Relaxed structures: I41/amd YSi2(001) on I4/mmm MoSi2(001)

5 cells of YSi2(001) on 8 of MoSi2(001), with [120] along [110]; the film is strained by +2.3% and +2.3% in the plane and −3.6% along its normal. The learned potential PET-MAD placed the film on the substrate, for up to three pairs of terminations. DFT then relaxed up to 6 Å on each side of the interface, with the rest of the substrate held and the rest of the film rigid, and the same atoms of each slab alone.

The interface (24 Mo, 88 Si and 20 Y atoms), relaxed in r2SCAN+rVV10:
132
Lattice="6.3958 6.3958 0 -6.3958 6.3958 0 0 0 38.4" pbc="T T F"
Si -1.597 1.596 6.965
Si -4.794 4.794 6.965
Si -1.596 4.794 6.965
Si 1.601 4.794 6.965
Si -4.794 7.992 6.965
Si -1.596 7.992 6.965
Si 1.601 7.992 6.965
Si -1.596 11.19 6.965
Mo 0 3.196 8.205
Mo -3.198 6.394 8.205
Mo 0 6.394 8.205
Mo 3.198 6.394 8.205
Mo -3.198 9.592 8.205
Mo 0 9.592 8.205
Mo 3.198 9.592 8.205
Mo 0 12.79 8.205
Si -1.598 1.598 9.461
Si -4.796 4.796 9.461
Si -1.598 4.795 9.461
Si 1.599 4.796 9.461
Si -4.796 7.993 9.461
Si -1.598 7.993 9.461
Si 1.599 7.993 9.461
Si -1.599 11.191 9.461
Si 0 0 10.764
Si -3.198 3.198 10.764
Si 0 3.198 10.764
Si 3.198 3.198 10.764
Si -3.198 6.396 10.764
Si 0 6.396 10.764
Si 3.198 6.396 10.764
Si 0 9.594 10.764
Mo -1.599 1.599 12.036
Mo 1.599 1.599 12.036
Mo -4.797 4.797 12.036
Mo -1.599 4.797 12.036
Mo 1.599 4.797 12.036
Mo 4.797 4.797 12.036
Mo -1.599 7.995 12.036
Mo 1.599 7.995 12.036
Si -0.007 3.213 13.324
Si -6.391 6.394 13.33
Si -3.208 6.392 13.318
Si -0.004 6.39 13.329
Si 3.208 6.398 13.326
Si -3.189 9.597 13.319
Si 0.003 9.583 13.307
Si 3.194 9.589 13.315
Si 1.559 1.622 14.643
Si -1.603 7.948 14.636
Si 1.582 7.936 14.642
Si 1.572 11.206 14.643
Si -1.563 1.578 14.654
Si -1.605 4.821 14.663
Si 1.612 4.825 14.651
Si -1.558 11.212 14.651
Mo -6.372 6.387 15.944
Mo -3.243 6.434 15.927
Mo -0.001 6.369 15.934
Mo -0.015 9.541 15.882
Mo -3.174 9.614 15.93
Mo 3.174 9.572 15.899
Mo 0.002 3.233 15.969
Mo 3.243 6.397 15.981
Si -1.608 1.795 17.186
Si 1.615 1.773 17.164
Si -1.982 4.816 17.216
Si 1.768 4.814 17.214
Si -1.641 7.975 17.191
Si 1.687 7.996 17.201
Si 1.535 10.854 17.216
Si -1.518 11.088 17.247
Si -0.187 4.415 18.44
Si -4.43 6.281 18.451
Si 0.07 9.081 18.503
Si 3.152 3.209 18.624
Si 4.144 6.562 18.64
Y 2.805 9.656 19.824
Y 0.297 1.894 19.873
Y -2.087 7.136 20.04
Y 1.612 5.829 20.084
Y -1.036 10.988 20.279
Si -1.029 4.5 20.852
Si -4.786 5.808 20.934
Si 2.804 3.251 21.011
Si 4.115 7.183 21.01
Si 0.322 8.403 21.013
Si 0.867 3.894 22.202
Si -2.887 5.156 22.209
Si 6.098 6.531 22.236
Si 2.201 7.802 22.255
Si -1.635 9.006 22.256
Y -4.202 7.74 23.341
Y -1.668 2.652 23.394
Y 3.447 5.212 23.392
Y -0.382 6.456 23.393
Y 0.906 10.32 23.418
Si 0.89 3.923 24.558
Si -2.947 5.202 24.558
Si 6.007 6.481 24.558
Si 2.169 7.76 24.558
Si -1.668 9.039 24.558
Si 0.254 2.004 25.724
Si 1.533 5.841 25.724
Si -2.305 7.12 25.724
Si 2.812 9.679 25.724
Si -1.026 10.958 25.724
Y 2.812 3.282 26.838
Y -1.026 4.561 26.838
Y -4.863 5.84 26.838
Y 4.091 7.119 26.838
Y 0.253 8.398 26.838
Si 0.252 2.001 28.012
Si 1.531 5.839 28.012
Si -2.307 7.118 28.012
Si 2.81 9.676 28.012
Si -1.028 10.955 28.012
Si -1.667 2.647 29.208
Si 3.45 5.205 29.208
Si -0.388 6.485 29.208
Si -4.225 7.764 29.208
Si 0.892 10.322 29.208
Y 0.885 3.925 30.416
Y -2.953 5.204 30.416
Y 6.002 6.483 30.416
Y 2.164 7.762 30.416
Y -1.673 9.041 30.416
Si -1.678 2.645 31.484
Si 3.438 5.203 31.484
Si -0.399 6.482 31.484
Si -4.237 7.761 31.484
Si 0.88 10.32 31.484

The strained slab of I41/amd YSi2(001) alone (40 Si and 20 Y atoms), relaxed in r2SCAN+rVV10:
60
Lattice="6.3958 6.3958 0 -6.3958 6.3958 0 0 0 25.92" pbc="T T F"
Si 2.813 3.232 6.655
Si -1.025 4.511 6.655
Si -4.862 5.791 6.654
Si 4.092 7.069 6.655
Si 0.255 8.349 6.655
Y 0.256 1.953 7.748
Y 1.535 5.791 7.748
Y -2.302 7.07 7.748
Y 2.814 9.628 7.748
Y -1.023 10.908 7.748
Si 2.816 3.233 8.915
Si -1.022 4.512 8.914
Si -4.859 5.791 8.915
Si 4.095 7.07 8.915
Si 0.257 8.35 8.915
Si 0.896 3.87 10.099
Si -2.941 5.149 10.099
Si 6.013 6.428 10.099
Si 2.176 7.708 10.099
Si -1.662 8.987 10.099
Y -1.662 2.592 11.265
Y 3.455 5.15 11.266
Y -0.383 6.429 11.265
Y -4.22 7.708 11.266
Y 0.896 10.267 11.266
Si 0.896 3.871 12.375
Si -2.941 5.151 12.375
Si 6.013 6.43 12.375
Si 2.176 7.709 12.375
Si -1.662 8.988 12.375
Si 0.26 1.953 13.542
Si 1.539 5.79 13.542
Si -2.298 7.069 13.542
Si 2.818 9.628 13.542
Si -1.019 10.907 13.542
Y 2.818 3.231 14.655
Y -1.019 4.51 14.655
Y -4.857 5.789 14.655
Y 4.097 7.068 14.655
Y 0.26 8.347 14.655
Si 0.258 1.95 15.83
Si 1.537 5.787 15.83
Si -2.3 7.067 15.83
Si 2.817 9.625 15.83
Si -1.021 10.904 15.83
Si -1.66 2.596 17.026
Si 3.456 5.154 17.026
Si -0.381 6.433 17.026
Si -4.219 7.713 17.026
Si 0.898 10.271 17.026
Y 0.891 3.873 18.234
Y -2.946 5.152 18.234
Y 6.008 6.432 18.234
Y 2.171 7.711 18.234
Y -1.667 8.99 18.234
Si -1.672 2.594 19.302
Si 3.445 5.152 19.302
Si -0.393 6.431 19.302
Si -4.23 7.71 19.302
Si 0.886 10.268 19.302
